Relaxed point defects in NSr2FKCl (P3m1)

Each is one defect in a periodic cell, named by the atoms that it adds and removes. Nearby atoms may have rearranged, and its site needn't be the most stable one. Unless it was free, the lattice is the bulk crystal's, which may come from another functional.

N in place of one Cl atom (Cl8F9K9N10Sr18, charge -1, atomic moments summing to 0.6 μB), loosely relaxed in r2SCAN:
54
Lattice="-11.6024 0 0 -5.8012 -10.048 0 -5.8012 3.3493 10.0787" pbc="T T T"
N -13.553 -10.032 0.002
N -11.602 -6.666 0.002
N -13.51 -3.363 0
N -5.795 -3.368 0.008
Sr -13.52 -7.809 1.303
Sr -9.683 -7.811 1.298
Sr -11.594 -4.461 1.338
Sr -3.853 -4.458 1.304
Sr -7.744 -4.449 1.291
Sr -9.658 -1.133 1.29
Sr -5.8 -1.113 1.295
Sr -1.934 -1.13 1.296
Sr -5.799 -7.814 1.354
F -15.5 -8.917 3.035
F -11.602 -8.933 2.989
F -7.705 -8.918 3.033
F -13.54 -5.585 2.998
F -9.667 -5.586 3
F -5.804 -5.617 3.034
F -11.605 -2.221 3.009
F -7.73 -2.228 2.984
F -3.871 -2.229 2.985
K -9.679 -3.357 4.448
K -11.609 -6.689 4.455
K -13.533 -3.362 4.451
K -5.803 -3.361 4.457
K -7.746 0.004 4.457
K -3.858 0.005 4.453
K -11.596 0.186 4.749
K -19.159 -6.796 4.757
K -15.705 -6.835 4.761
Cl -13.512 -7.821 6.548
Cl -9.717 -7.827 6.548
Cl -11.606 -4.468 6.538
Cl -15.46 -4.441 6.548
Cl -13.574 -1.16 6.547
Cl -5.799 -1.115 6.523
Cl -7.759 -4.404 6.551
Cl -9.623 -1.173 6.551
N -11.626 2.212 6.921
Sr -17.419 -5.695 8.602
Sr -13.393 1.193 8.567
Sr -9.78 1.158 8.597
Sr -21.276 -5.574 8.722
Sr -13.528 -5.576 8.724
Sr -19.323 -2.222 8.731
Sr -15.48 -2.222 8.729
Sr -11.599 -2.237 8.725
Sr -17.402 1.101 8.73
N -11.601 -6.687 10.048
N -15.455 -6.691 10.061
N -13.527 -3.354 10.051
N -9.677 -3.354 10.054
N -15.476 -0.001 10.056

N in place of one K atom (Cl9F9K8N10Sr18, charge -2), loosely relaxed in r2SCAN:
54
Lattice="-11.6024 0 0 -5.8012 -10.048 0 -5.8012 3.3493 10.0787" pbc="T T T"
N -11.601 -6.734 0.047
N -13.561 -3.437 0.044
N -9.636 -3.441 0.039
N -15.453 -6.617 0.108
N -7.745 -6.62 0.112
N -5.795 -3.311 0.118
N -7.753 -0.006 0.07
N -3.842 -0.009 0.074
N -17.398 -9.525 0.491
Sr -13.573 -7.83 1.408
Sr -9.628 -7.837 1.407
Sr -11.599 -4.491 1.374
Sr -7.778 -4.428 1.425
Sr -3.821 -4.428 1.43
Sr -9.78 -1.119 1.359
Sr -5.793 -1.1 1.42
Sr -1.804 -1.12 1.363
Sr -5.79 -7.588 1.627
F -11.616 -2.389 2.91
F -11.595 -8.982 3.114
F -15.219 -8.713 3.074
F -7.975 -8.717 3.068
F -13.521 -5.515 3.141
F -9.676 -5.509 3.139
F -3.848 -2.258 3.094
F -7.785 -2.242 3.085
F -5.8 -5.535 3.188
K -5.811 -3.377 4.544
K -15.485 -6.725 4.646
K -11.597 -6.719 4.552
K -7.714 -6.727 4.646
K -13.473 -3.257 4.594
K -9.747 -3.247 4.592
K -7.837 -0.019 4.57
K -3.756 -0.024 4.567
Cl -5.797 -1.237 6.514
Cl -13.526 -7.839 6.612
Cl -9.671 -7.843 6.61
Cl -15.425 -4.477 6.643
Cl -7.786 -4.476 6.647
Cl -11.601 -4.483 6.668
Cl -13.503 -1.112 6.688
Cl -9.69 -1.108 6.692
Cl -11.598 2.216 6.692
Sr -17.399 0.843 8.617
Sr -17.397 -5.603 8.802
Sr -19.374 -2.278 8.797
Sr -15.42 -2.284 8.799
Sr -13.549 1.115 8.807
Sr -9.64 1.116 8.806
Sr -21.369 -5.634 8.875
Sr -13.427 -5.629 8.88
Sr -11.598 -2.215 8.854
N -17.4 2.782 9.753

N in place of one K atom (Cl9F9K8N10Sr18, charge -4), loosely relaxed in r2SCAN:
54
Lattice="-11.6024 0 0 -5.8012 -10.048 0 -5.8012 3.3493 10.0787" pbc="T T T"
Sr -5.875 -7.754 1.31
Sr -3.958 -4.372 1.319
Sr -13.619 -7.673 1.357
Sr -9.711 -7.681 1.366
Sr -7.815 -4.377 1.361
Sr -9.859 -1.04 1.444
Sr -5.85 -0.985 1.386
Sr -11.688 -4.192 1.485
Sr -1.959 -1.037 1.503
N -11.676 -1.947 2.795
F -11.917 -8.916 2.909
F -7.731 -8.664 2.869
F -14.16 -5.674 2.874
F -9.227 -5.707 2.922
F -4.02 -2.283 2.851
F -15.542 -8.731 3.009
F -7.674 -2.191 3.012
F -5.885 -5.466 3.058
F -11.714 -4.973 3.711
K -9.909 -3.374 4.449
K -13.492 -3.321 4.461
K -5.774 -3.173 4.527
K -11.835 0.043 4.524
K -7.927 -0.015 4.464
K -7.726 -6.727 4.614
K -15.651 -6.643 4.594
K -11.543 -7.102 4.694
Cl -7.767 -4.362 6.521
Cl -13.695 -7.797 6.598
Cl -15.551 -4.388 6.586
Cl -13.678 -1.056 6.646
Cl -9.771 -1.041 6.604
Cl -5.896 -0.949 6.56
Cl -21.214 -7.804 6.698
Cl -17.456 -7.762 6.674
Cl -11.684 -4.462 6.733
Sr -21.324 -5.508 8.735
Sr -13.626 -5.508 8.749
Sr -11.699 -2.152 8.705
Sr -19.399 -2.117 8.738
Sr -17.484 -5.469 8.762
Sr -15.575 -2.112 8.757
Sr -17.478 1.22 8.79
Sr -13.614 1.215 8.802
Sr -9.743 1.219 8.802
N -11.677 -6.543 9.959
N -17.486 -3.273 10.044
N -13.609 -3.264 10.04
N -9.764 -3.263 10.004
N -15.498 0.071 10.029
N -7.852 0.076 9.993
N -19.362 -6.571 10.064
N -15.594 -6.564 10.056
N -11.693 0.081 10.071

N in place of one K atom (Cl9F9K8N10Sr18, charge -1, atomic moments summing to 0.6 μB), loosely relaxed in r2SCAN:
54
Lattice="-11.6024 0 0 -5.8012 -10.048 0 -5.8012 3.3493 10.0787" pbc="T T T"
N -11.6 -6.715 0.049
N -13.55 -3.422 0.047
N -7.729 -6.66 0.094
N -15.466 -6.644 0.107
N -9.652 -3.405 0.052
N -5.8 -3.314 0.127
N -7.753 -0.009 0.075
N -3.843 -0.007 0.07
N -17.396 -9.577 0.494
Sr -13.561 -7.824 1.434
Sr -9.65 -7.825 1.433
Sr -11.602 -4.487 1.406
Sr -7.772 -4.434 1.421
Sr -3.823 -4.431 1.428
Sr -9.669 -1.162 1.391
Sr -5.789 -1.094 1.421
Sr -1.891 -1.14 1.375
Sr -5.794 -7.562 1.623
F -11.597 -2.347 2.883
F -15.273 -8.768 3.031
F -7.95 -8.742 3.04
F -7.82 -2.218 3.049
F -11.596 -8.959 3.094
F -13.514 -5.528 3.117
F -9.676 -5.534 3.114
F -3.797 -2.224 3.053
F -5.803 -5.542 3.166
K -5.806 -3.372 4.531
K -15.477 -6.755 4.646
K -11.593 -6.712 4.573
K -9.759 -3.261 4.604
K -13.448 -3.249 4.6
K -7.844 -0.002 4.586
K -3.748 -0.009 4.584
K -7.717 -6.75 4.655
Cl -5.798 -1.235 6.52
Cl -9.683 -7.833 6.643
Cl -15.432 -4.474 6.639
Cl -7.776 -4.476 6.645
Cl -13.505 -7.823 6.651
Cl -11.602 -4.505 6.704
Cl -13.512 -1.117 6.704
Cl -9.687 -1.115 6.696
Cl -11.595 2.219 6.703
Sr -17.398 0.806 8.626
Sr -17.405 -5.589 8.805
Sr -19.375 -2.28 8.797
Sr -15.43 -2.28 8.804
Sr -11.594 -2.207 8.835
Sr -13.536 1.108 8.788
Sr -9.651 1.103 8.788
Sr -21.292 -5.611 8.873
Sr -13.539 -5.583 8.864
N -17.405 2.834 9.735

N in place of one K atom (Cl9F9K8N10Sr18, charge -3, atomic moments summing to 0.7 μB), relaxed in r2SCAN:
54
Lattice="-11.6024 0 0 -5.8012 -10.048 0 -5.8012 3.3493 10.0787" pbc="T T T"
N -13.588 -9.959 0.018
N -9.778 -9.95 -0.001
N -5.883 -3.274 0
Sr -5.881 -7.742 1.319
Sr -3.95 -4.401 1.324
Sr -13.627 -7.696 1.36
Sr -9.719 -7.722 1.385
Sr -7.81 -4.401 1.356
Sr -11.686 -4.268 1.405
Sr -9.808 -1.045 1.39
Sr -5.861 -1.014 1.398
Sr -2.009 -1.047 1.432
F -3.982 -2.304 2.848
N -11.637 -1.957 2.848
F -11.857 -8.852 2.889
F -7.707 -8.71 2.859
F -14.119 -5.713 2.875
F -9.317 -5.701 2.924
F -15.563 -8.783 3.009
F -5.902 -5.511 3.033
F -7.7 -2.191 3.009
F -11.757 -4.688 3.707
K -9.826 -3.331 4.47
K -13.575 -3.213 4.488
K -5.787 -3.21 4.512
K -7.84 0.027 4.47
K -11.566 -6.884 4.603
K -15.643 -6.656 4.586
K -7.767 -6.743 4.594
K -11.808 0.116 4.55
Cl -13.651 -7.778 6.592
Cl -15.549 -4.401 6.604
Cl -7.77 -4.391 6.551
Cl -9.753 -1.027 6.589
Cl -5.892 -1.006 6.586
Cl -9.686 -7.786 6.681
Cl -17.468 -7.739 6.686
Cl -11.684 -4.44 6.741
Cl -13.659 -1.033 6.655
Sr -21.336 -5.518 8.742
Sr -11.699 -2.156 8.711
Sr -19.4 -2.145 8.734
Sr -17.488 -5.491 8.781
Sr -13.625 -5.517 8.759
Sr -15.562 -2.137 8.751
Sr -17.482 1.194 8.762
Sr -13.615 1.194 8.786
Sr -9.753 1.204 8.776
N -11.681 -6.6 10.039
N -13.611 -3.282 10.047
N -9.762 -3.282 10.004
N -15.509 0.064 10.042
N -7.852 0.072 10.005
N -17.482 -3.28 10.07

N in place of one Sr atom (Cl9F9K9N10Sr17, charge +1), loosely relaxed in r2SCAN:
54
Lattice="-11.6024 0 0 -5.8012 -10.048 0 -5.8012 3.3493 10.0787" pbc="T T T"
N -11.604 -6.725 0.015
N -13.638 -3.534 0.006
N -9.561 -3.531 0.004
N -13.606 -9.958 0.063
N -9.597 -9.957 0.063
Sr -11.599 -4.504 1.366
Sr -7.589 -4.383 1.378
Sr -4.016 -4.379 1.373
Sr -9.722 -1.126 1.409
Sr -5.799 -1.092 1.352
Sr -1.882 -1.133 1.41
Sr -13.516 -7.922 1.467
Sr -9.689 -7.916 1.465
F -11.601 -8.814 2.934
F -13.596 -5.641 2.958
F -9.605 -5.64 2.96
F -11.604 -2.273 3.016
F -7.622 -2.287 2.987
F -3.981 -2.291 2.987
F -5.798 -5.294 3.069
F -9.359 0.973 3.085
F -2.246 0.979 3.081
K -11.605 0.118 4.329
K -15.541 -6.752 4.446
K -7.663 -6.752 4.446
K -13.592 -3.37 4.505
K -9.614 -3.369 4.504
K -11.603 -6.583 4.563
K -7.564 -0.033 4.567
K -4.037 -0.032 4.566
K -5.8 -3.382 4.69
Cl -13.651 -1.04 6.49
Cl -9.553 -1.043 6.491
Cl -13.492 -7.778 6.586
Cl -9.715 -7.776 6.582
Cl -11.602 -4.328 6.595
Cl -11.603 2.19 6.597
Cl -15.379 -4.547 6.676
Cl -7.828 -4.545 6.676
Cl -17.4 -1.267 6.722
Sr -11.602 -1.704 8.406
Sr -17.402 -5.595 8.738
Sr -17.397 0.959 8.707
Sr -9.582 1.248 8.745
Sr -13.629 1.255 8.737
Sr -19.353 -2.282 8.754
Sr -15.441 -2.287 8.763
Sr -21.525 -5.621 8.893
Sr -13.287 -5.619 8.889
N -11.609 -3.859 9.898
N -12.787 -3.241 10.027
N -10.436 -3.242 10.04
N -11.61 0.188 10.01
N -17.407 2.927 10.03

N in place of one Sr atom (Cl9F9K9N10Sr17, charge +3), loosely relaxed in r2SCAN:
54
Lattice="-11.6024 0 0 -5.8012 -10.048 0 -5.8012 3.3493 10.0787" pbc="T T T"
N -13.586 -9.98 0.011
N -9.617 -9.98 0.009
N -6.996 -6.867 0.276
N -5.808 -6.918 0.324
N -4.621 -6.867 0.28
Sr -5.799 -1.092 1.323
Sr -11.602 -4.488 1.389
Sr -9.741 -1.037 1.387
Sr -1.862 -1.038 1.39
Sr -13.466 -7.942 1.472
Sr -9.739 -7.943 1.472
Sr -7.684 -4.265 1.489
Sr -3.92 -4.264 1.482
F -11.604 -8.87 2.905
F -13.604 -5.617 2.92
F -9.599 -5.62 2.921
F -5.798 -5.295 2.983
F -3.936 -2.26 2.963
F -11.604 -2.217 2.959
F -7.673 -2.25 2.959
F -9.382 0.986 3.021
F -2.218 0.985 3.021
K -15.551 -6.751 4.442
K -7.653 -6.75 4.441
K -11.601 0.141 4.368
K -13.54 -3.346 4.519
K -9.668 -3.346 4.517
K -7.611 -0.049 4.543
K -3.991 -0.049 4.542
K -11.604 -6.581 4.581
K -5.802 -3.372 4.666
Cl -13.523 -7.836 6.55
Cl -9.683 -7.833 6.547
Cl -13.617 -1.061 6.538
Cl -9.584 -1.062 6.536
Cl -5.798 -1.183 6.647
Cl -11.604 2.195 6.627
Cl -15.37 -4.496 6.655
Cl -7.833 -4.495 6.655
Cl -11.604 -4.313 6.755
Sr -11.601 -1.773 8.377
Sr -21.369 -5.79 8.697
Sr -13.44 -5.784 8.693
Sr -17.403 -5.578 8.682
Sr -19.212 -2.2 8.667
Sr -15.589 -2.202 8.673
Sr -17.399 0.988 8.691
Sr -13.613 1.182 8.72
Sr -9.597 1.176 8.723
N -5.806 3.09 9.881
N -11.607 -0.01 10.019
N -17.405 -3.353 10.07
N -19.42 -0.163 10.069
N -15.382 -0.164 10.071

N in place of one Sr atom (Cl9F9K9N10Sr17, charge -1, atomic moments summing to 1.2 μB), loosely relaxed in r2SCAN:
54
Lattice="-11.6024 0 0 -5.8012 -10.048 0 -5.8012 3.3493 10.0787" pbc="T T T"
N -9.675 -9.798 0.204
N -13.332 -3.473 0.152
N -5.853 -2.933 0.521
Sr -3.755 -4.46 1.189
Sr -2.067 -1.199 1.185
Sr -5.805 -7.867 1.288
Sr -13.52 -7.739 1.268
Sr -7.775 -4.559 1.332
Sr -9.648 -1.144 1.331
Sr -9.599 -7.715 1.364
Sr -11.533 -4.485 1.353
Sr -5.757 -0.743 1.469
F -5.765 -5.537 2.944
F -15.468 -8.886 2.959
F -13.551 -5.618 2.967
F -9.527 -5.549 3.009
F -11.477 -2.24 3.028
F -3.752 -2.156 2.999
F -11.64 -8.883 3.095
F -7.621 -8.786 3.056
F -7.802 -2.129 3.07
K -13.473 -3.35 4.416
K -5.77 -3.286 4.38
K -15.46 -6.704 4.514
K -11.551 -6.71 4.451
K -7.641 -6.647 4.549
K -9.612 -3.354 4.516
K -11.548 0.012 4.505
K -3.766 0.063 4.458
K -7.808 0.043 4.573
Cl -13.446 -7.767 6.516
Cl -11.583 -4.595 6.471
Cl -15.436 -4.426 6.506
Cl -9.681 -1.189 6.547
Cl -13.512 -1.139 6.527
Cl -5.737 -1.092 6.502
Cl -17.374 -7.804 6.563
Cl -9.605 -7.833 6.579
Cl -7.653 -4.429 6.572
Sr -11.573 -2.536 8.526
Sr -13.621 -5.698 8.73
Sr -21.223 -5.628 8.704
Sr -17.303 -5.606 8.724
Sr -15.443 -2.222 8.674
Sr -19.305 -2.139 8.681
Sr -17.457 1.088 8.719
Sr -13.446 1.159 8.713
N -11.663 -0.531 9.793
N -13.513 -3.366 10.003
N -9.632 -3.37 10.008
N -17.357 -3.325 10.044
N -15.345 0.006 10.035
N -5.786 3.326 10.024
N -19.305 -6.672 10.057

N in place of one Sr atom (Cl9F9K9N10Sr17, charge -3), loosely relaxed in r2SCAN:
54
Lattice="-11.6024 0 0 -5.8012 -10.048 0 -5.8012 3.3493 10.0787" pbc="T T T"
N -11.517 -6.676 0.037
N -7.896 -6.664 0.022
N -13.477 -3.291 0.037
N -9.638 -3.331 0.044
N -11.645 -0.161 0.015
N -5.777 -3.342 0.057
N -7.722 0.009 0.054
N -3.892 -0.022 0.122
N -15.902 -6.946 0.537
Sr -9.686 -7.78 1.406
Sr -13.596 -7.709 1.362
Sr -3.798 -4.575 1.363
Sr -11.578 -4.452 1.355
Sr -7.696 -4.517 1.372
Sr -9.699 -1.063 1.378
Sr -5.821 -1.131 1.419
Sr -1.906 -1.147 1.408
K -17.586 -7.925 1.936
F -13.377 -5.484 2.926
F -11.636 -8.876 3.105
F -9.733 -5.599 3.135
F -6.175 -5.35 3.137
F -11.641 -2.277 3.144
F -3.833 -2.28 3.099
F -7.643 -2.187 3.142
F -9.638 0.679 3.139
F -2.111 1.005 3.262
K -9.619 -3.326 4.531
K -11.717 -6.68 4.59
K -7.701 -6.731 4.613
K -13.574 -3.449 4.59
K -5.721 -3.404 4.61
K -11.604 0.045 4.608
K -3.929 -0.03 4.55
K -7.737 0.083 4.615
Cl -5.726 -1.082 6.533
Cl -9.682 -7.78 6.62
Cl -7.726 -4.481 6.612
Cl -13.507 -1.143 6.615
Cl -9.674 -1.108 6.611
Cl -17.388 -7.809 6.686
Cl -13.567 -7.772 6.679
Cl -15.438 -4.521 6.679
Cl -11.566 -4.447 6.663
Sr -19.117 -2.109 8.612
Sr -17.393 -5.555 8.816
Sr -15.422 -2.234 8.76
Sr -13.526 1.115 8.8
Sr -9.638 1.105 8.808
Sr -17.385 1.151 8.762
Sr -13.492 -5.56 8.909
Sr -21.299 -5.462 8.927
Sr -11.514 -2.314 8.928
N -20.769 -3.062 9.752

N in place of one Sr atom (Cl9F9K9N10Sr17, charge +2, atomic moments summing to 0.7 μB), loosely relaxed in r2SCAN:
54
Lattice="-11.6024 0 0 -5.8012 -10.048 0 -5.8012 3.3493 10.0787" pbc="T T T"
N -13.599 -9.965 0.044
N -9.608 -9.972 0.04
N -5.826 -7.202 0.014
N -11.6 -6.707 -0.001
N -7.014 -6.699 0.027
N -4.642 -6.7 0.041
N -13.622 -3.505 0.005
N -9.58 -3.501 0.004
Sr -5.799 -1.1 1.334
Sr -11.603 -4.496 1.387
Sr -7.625 -4.342 1.422
Sr -3.98 -4.347 1.415
Sr -9.703 -1.104 1.408
Sr -1.897 -1.106 1.407
Sr -13.492 -7.922 1.468
Sr -9.697 -7.922 1.46
F -11.599 -8.844 2.912
F -13.609 -5.632 2.935
F -9.589 -5.632 2.935
F -5.798 -5.269 3.047
F -7.672 -2.271 2.957
F -3.937 -2.278 2.954
F -11.605 -2.247 2.989
F -9.359 0.96 3.049
F -2.239 0.959 3.043
K -15.548 -6.748 4.444
K -7.654 -6.747 4.445
K -11.602 0.125 4.357
K -13.57 -3.361 4.517
K -9.64 -3.363 4.517
K -11.601 -6.594 4.567
K -7.587 -0.039 4.571
K -4.011 -0.035 4.567
K -5.801 -3.356 4.685
Cl -13.634 -1.055 6.528
Cl -9.569 -1.061 6.528
Cl -17.403 -7.844 6.611
Cl -13.504 -7.794 6.581
Cl -9.698 -7.789 6.583
Cl -15.379 -4.508 6.675
Cl -7.825 -4.507 6.676
Cl -11.603 -4.337 6.655
Cl -17.394 -1.216 6.712
Sr -11.605 -1.779 8.424
Sr -17.402 -5.583 8.712
Sr -19.295 -2.242 8.732
Sr -15.491 -2.25 8.744
Sr -17.401 0.991 8.719
Sr -13.61 1.224 8.728
Sr -9.595 1.214 8.726
Sr -21.431 -5.668 8.813
Sr -13.383 -5.675 8.802
N -17.405 3.039 9.949
N -11.603 0.1 10.016

N in place of one Sr atom (Cl9F9K9N10Sr17, charge -2, atomic moments summing to 0.6 μB), loosely relaxed in r2SCAN:
54
Lattice="-11.6024 0 0 -5.8012 -10.048 0 -5.8012 3.3493 10.0787" pbc="T T T"
N -7.866 -6.641 0.004
N -9.648 -3.338 0.041
N -11.615 -0.145 -0.001
N -11.554 -6.684 0.051
N -5.779 -3.353 0.063
N -13.499 -3.316 0.055
N -7.729 0.017 0.059
N -3.876 -0.011 0.13
N -15.85 -6.922 0.558
Sr -13.529 -7.786 1.386
Sr -9.671 -7.779 1.405
Sr -11.577 -4.452 1.39
Sr -7.726 -4.498 1.407
Sr -3.834 -4.481 1.387
Sr -9.691 -1.095 1.408
Sr -5.82 -1.127 1.405
Sr -1.897 -1.137 1.407
K -17.586 -7.925 1.937
F -13.412 -5.512 2.901
F -11.664 -8.878 3.064
F -9.712 -5.598 3.124
F -6.109 -5.342 3.1
F -11.632 -2.261 3.124
F -3.852 -2.318 3.061
F -7.67 -2.197 3.115
F -9.608 0.73 3.101
F -2.115 1.004 3.232
K -9.63 -3.33 4.547
K -11.721 -6.676 4.593
K -7.678 -6.711 4.613
K -13.575 -3.463 4.592
K -5.736 -3.404 4.625
K -3.923 -0.036 4.55
K -11.578 0.055 4.613
K -7.747 0.077 4.626
Cl -5.729 -1.079 6.544
Cl -9.674 -7.783 6.623
Cl -7.737 -4.468 6.64
Cl -13.507 -1.142 6.622
Cl -9.668 -1.124 6.64
Cl -17.394 -7.813 6.686
Cl -13.555 -7.78 6.691
Cl -15.446 -4.503 6.691
Cl -11.554 -4.44 6.686
Sr -19.096 -2.094 8.634
Sr -17.382 -5.578 8.8
Sr -15.434 -2.23 8.766
Sr -17.385 1.141 8.765
Sr -13.52 1.121 8.805
Sr -9.652 1.127 8.795
Sr -21.29 -5.561 8.907
Sr -13.496 -5.56 8.888
Sr -11.593 -2.26 8.909
N -20.831 -3.096 9.727

K in place of one F atom (Cl9F8K10N9Sr18, charge +2), loosely relaxed in r2SCAN:
54
Lattice="-11.6024 0 0 -5.8012 -10.048 0 -5.8012 3.3493 10.0787" pbc="T T T"
N -15.468 -6.762 0.244
N -11.548 0.031 0.246
N -7.786 0.03 0.249
Sr -9.67 -7.812 1.3
Sr -13.174 -7.608 1.295
Sr -6.166 -7.602 1.292
Sr -11.597 -4.47 1.297
Sr -7.741 -4.469 1.295
Sr -9.666 -1.532 1.298
Sr -3.866 -4.453 1.367
Sr -5.787 -1.124 1.37
Sr -1.943 -1.124 1.369
K -15.475 -8.925 2.228
F -9.668 -5.581 2.919
F -11.556 -8.842 3.006
F -7.778 -8.841 3.006
F -13.439 -5.598 3.009
F -5.893 -5.595 3.01
F -11.544 -2.311 3.008
F -7.788 -2.315 3.006
F -3.864 -2.235 3.037
K -13.502 -3.371 4.533
K -5.833 -3.37 4.532
K -3.868 0.035 4.533
K -11.534 -6.661 4.573
K -7.803 -6.66 4.573
K -15.469 -6.477 4.577
K -9.669 -3.43 4.573
K -11.8 -0.112 4.575
K -7.54 -0.113 4.571
Cl -17.376 -7.833 6.507
Cl -13.56 -7.832 6.508
Cl -9.669 -1.088 6.505
Cl -15.468 -4.432 6.61
Cl -13.566 -1.137 6.608
Cl -5.774 -1.134 6.608
Cl -9.668 -7.798 6.66
Cl -11.584 -4.478 6.662
Cl -7.751 -4.477 6.661
Sr -15.474 -2.231 8.648
Sr -17.391 -5.613 8.698
Sr -13.55 -5.61 8.697
Sr -19.351 -2.205 8.7
Sr -11.591 -2.205 8.697
Sr -17.432 1.117 8.7
Sr -13.505 1.118 8.696
Sr -9.669 1.116 8.721
Sr -21.269 -5.583 8.914
N -17.358 -3.325 9.967
N -13.583 -3.322 9.965
N -15.467 -0.051 9.972
N -15.468 -6.683 10.052
N -11.615 -0.006 10.052
N -7.722 -0.005 10.054

K in place of one F atom (Cl9F8K10N9Sr18, charge +1, atomic moments summing to 0.6 μB), loosely relaxed in r2SCAN:
54
Lattice="-11.6024 0 0 -5.8012 -10.048 0 -5.8012 3.3493 10.0787" pbc="T T T"
N -15.467 -6.731 0.157
N -11.575 0.012 0.157
N -7.763 0.014 0.157
Sr -9.669 -7.817 1.311
Sr -13.17 -7.603 1.313
Sr -6.166 -7.598 1.309
Sr -11.602 -4.466 1.31
Sr -7.736 -4.468 1.308
Sr -9.665 -1.544 1.315
Sr -3.866 -4.465 1.369
Sr -5.799 -1.116 1.367
Sr -1.931 -1.117 1.37
K -15.473 -8.934 1.983
F -11.502 -8.848 2.977
F -7.834 -8.848 2.976
F -9.669 -5.579 2.959
F -13.417 -5.542 2.976
F -5.917 -5.538 2.977
F -11.576 -2.357 2.978
F -7.755 -2.359 2.978
F -3.867 -2.234 3.032
K -13.518 -3.362 4.532
K -5.82 -3.362 4.533
K -3.867 0.02 4.531
K -11.574 -6.684 4.569
K -7.764 -6.683 4.567
K -15.469 -6.54 4.62
K -9.668 -3.385 4.57
K -11.741 -0.08 4.618
K -7.597 -0.08 4.62
Cl -17.417 -7.808 6.616
Cl -13.522 -7.807 6.619
Cl -9.669 -7.803 6.637
Cl -11.591 -4.473 6.638
Cl -7.746 -4.474 6.639
Cl -15.469 -4.429 6.62
Cl -13.568 -1.138 6.619
Cl -9.67 -1.133 6.616
Cl -5.769 -1.136 6.619
Sr -17.391 -5.611 8.711
Sr -13.546 -5.611 8.711
Sr -19.355 -2.208 8.711
Sr -15.472 -2.233 8.669
Sr -11.584 -2.209 8.71
Sr -17.433 1.118 8.711
Sr -13.505 1.117 8.707
Sr -9.67 1.117 8.736
Sr -21.273 -5.583 8.847
N -17.355 -3.323 9.992
N -13.587 -3.321 9.991
N -15.468 -0.055 9.991
N -15.467 -6.689 10.068
N -19.327 -0.005 10.071
N -11.612 -0.007 10.069

K in place of one F atom (Cl9F8K10N9Sr18, charge -1, atomic moments summing to 0.6 μB), loosely relaxed in r2SCAN:
54
Lattice="-11.6024 0 0 -5.8012 -10.048 0 -5.8012 3.3493 10.0787" pbc="T T T"
N -15.47 -6.721 0.075
N -11.572 0.009 0.095
N -7.747 0.004 0.069
Sr -6.037 -7.644 1.21
Sr -9.616 -1.421 1.243
Sr -9.666 -7.84 1.319
Sr -13.297 -7.682 1.268
Sr -11.619 -4.457 1.319
Sr -7.708 -4.458 1.302
Sr -3.875 -4.455 1.345
Sr -5.792 -1.126 1.34
Sr -1.927 -1.114 1.36
K -15.553 -8.973 2.519
F -11.369 -8.951 2.899
F -8.008 -9.036 2.912
F -9.668 -5.577 2.933
F -13.45 -5.379 2.9
F -5.861 -5.278 2.883
F -11.806 -2.429 2.908
F -7.538 -2.441 2.861
F -3.877 -2.237 3.013
K -9.675 -3.266 4.45
K -11.656 -6.728 4.451
K -7.664 -6.736 4.451
K -13.571 -3.355 4.545
K -5.79 -3.327 4.563
K -3.891 -0.031 4.551
K -15.467 -6.467 4.661
K -11.764 -0.088 4.656
K -7.537 -0.098 4.674
Cl -9.664 -7.804 6.568
Cl -11.589 -4.474 6.568
Cl -7.754 -4.475 6.573
Cl -13.607 -1.161 6.64
Cl -17.418 -7.799 6.687
Cl -13.499 -7.79 6.688
Cl -15.477 -4.384 6.674
Cl -17.336 -1.157 6.679
Cl -9.663 -1.131 6.692
Sr -17.398 -5.597 8.705
Sr -13.54 -5.6 8.706
Sr -19.346 -2.222 8.708
Sr -15.477 -2.235 8.71
Sr -11.592 -2.216 8.679
Sr -17.419 1.121 8.711
Sr -13.51 1.109 8.683
Sr -9.653 1.122 8.717
Sr -21.269 -5.585 8.814
N -15.467 -6.685 10.012
N -17.367 -3.332 10.007
N -13.591 -3.319 9.984
N -15.469 -0.056 9.986
N -11.605 -0.01 9.989
N -7.721 -0.01 10.016

K in place of one Cl atom (Cl8F9K10N9Sr18, charge +2), relaxed in r2SCAN:
54
Lattice="-11.6024 0 0 -5.8012 -10.048 0 -5.8012 3.3493 10.0787" pbc="T T T"
N -15.454 -6.687 0.01
N -11.605 -6.691 0.008
N -7.758 -6.69 0.002
N -13.522 -3.36 0.023
N -9.676 -3.356 0.01
N -11.607 -0.025 0.01
Sr -5.807 -7.812 1.291
Sr -5.803 -1.119 1.316
Sr -13.538 -7.812 1.358
Sr -9.666 -7.811 1.356
Sr -11.6 -4.468 1.381
Sr -7.743 -4.475 1.355
Sr -3.862 -4.48 1.364
Sr -9.676 -1.115 1.359
Sr -1.92 -1.117 1.364
F -15.491 -8.928 3.022
F -11.604 -8.9 2.996
F -7.733 -8.92 3.012
F -5.806 -5.602 3.01
F -13.452 -5.533 2.97
F -9.747 -5.53 2.977
F -11.608 -2.336 2.974
F -7.757 -2.249 2.995
F -3.855 -2.244 2.997
K -15.329 -6.616 4.216
K -11.62 -0.167 4.22
K -7.876 -6.619 4.252
K -5.808 -3.321 4.485
K -7.71 -0.019 4.479
K -3.903 -0.014 4.486
K -11.605 -6.723 4.581
K -13.571 -3.34 4.581
K -9.651 -3.33 4.584
Cl -21.06 -7.816 6.536
Cl -13.78 -7.818 6.529
Cl -19.236 -4.651 6.538
Cl -15.599 -4.684 6.527
Cl -13.429 -0.918 6.529
Cl -9.8 -0.893 6.527
Cl -11.609 -4.464 6.597
Cl -5.81 -1.12 6.583
K -11.487 2.175 6.659
Sr -21.267 -5.587 8.726
Sr -13.55 -5.589 8.722
Sr -19.334 -2.233 8.741
Sr -15.476 -2.231 8.734
Sr -11.607 -2.219 8.723
Sr -17.402 1.11 8.739
Sr -17.411 -5.448 8.866
Sr -9.532 1.037 8.885
Sr -13.659 1.051 8.862
N -15.474 -6.706 10.047
N -11.599 0.006 10.048
N -19.34 -6.701 10.055
